Relaxed point defects in YIrZn (Pnma)

Each is one defect in a periodic cell, named by the atoms that it adds and removes. Nearby atoms may have rearranged, and its site needn't be the most stable one. Unless it was free, the lattice is the bulk crystal's, which may come from another functional.

One Zn vacancy (Ir16Y16Zn15), relaxed in r2SCAN:
47
Lattice="-6.9041 0 7.9495 6.9041 -8.2299 0 13.8081 -16.4597 15.8989" pbc="T T T"
Zn 5.893 -9.281 3.423
Zn 1.004 -3.083 4.515
Ir 5.266 -7.201 4.841
Ir -1.623 -3.087 4.913
Y 3.27 -5.16 5.445
Y -3.634 -1.012 5.445
Y 6.76 -9.166 6.408
Y -0.183 -5.138 6.482
Ir 8.739 -11.302 6.995
Ir 1.823 -7.201 7.05
Zn 4.476 -7.201 7.37
Zn -2.437 -3.081 7.395
Zn 9.335 -13.358 8.483
Zn 2.431 -9.274 8.483
Ir 5.07 -9.247 8.845
Ir -1.825 -5.129 8.882
Y 7.105 -11.307 9.401
Y 0.193 -7.201 9.503
Y 10.534 -15.431 10.423
Y 3.632 -11.289 10.468
Ir 8.521 -13.348 10.972
Ir 1.617 -9.284 10.972
Zn 12.78 -17.497 11.371
Zn 5.893 -13.351 11.373
Zn 7.908 -11.319 12.464
Ir 12.188 -15.431 12.839
Ir 5.281 -11.315 12.863
Y 10.15 -13.423 13.384
Y 3.246 -9.209 13.384
Y 13.625 -17.495 14.431
Y 6.76 -13.466 14.357
Ir 15.643 -19.559 14.945
Ir 8.797 -15.431 15.108
Zn 4.467 -11.322 15.345
Zn 11.438 -15.431 15.363
Zn 16.259 -21.562 16.466
Zn 9.355 -17.53 16.466
Ir 11.983 -17.504 16.831
Ir 5.07 -13.385 16.794
Y 14.01 -19.555 17.351
Y 7.09 -15.431 17.378
Y 17.437 -23.661 18.38
Y 10.536 -19.573 18.418
Ir 15.419 -21.607 18.963
Ir 8.515 -17.485 18.963
Zn 12.78 -21.595 19.32
Zn 7.919 -15.431 20.432
